Relaxed crystal structures

Ba2LuTaO6 (P21/c), relaxed in r2SCAN:
{"group": "P2_1/c", "cell": {"a": 5.864, "b": 8.031, "c": 6.592, "beta": 106.49}, "sites": [["Ba", "4e", 0.5202, 0.2516, 0.1283], ["Lu", "2a", 0, 0, 0], ["Ta", "2c", 0, 0, 0.5], ["O", "4e", 0.8946, 0.2635, 0.9732], ["O", "4e", 0.2352, 0.0424, 0.3318], ["O", "4e", 0.2392, 0.0434, 0.7869]]}

Ba2HfWO6 (Fm-3m), relaxed in r2SCAN:
{"group": "Fm-3m", "cell": {"a": 8.232}, "sites": [["Ba", "8c", 0.25, 0.25, 0.25], ["W", "4a", 0, 0, 0], ["Hf", "4b", 0.5, 0.5, 0.5], ["O", "24e", 0.246, 0, 0]]}
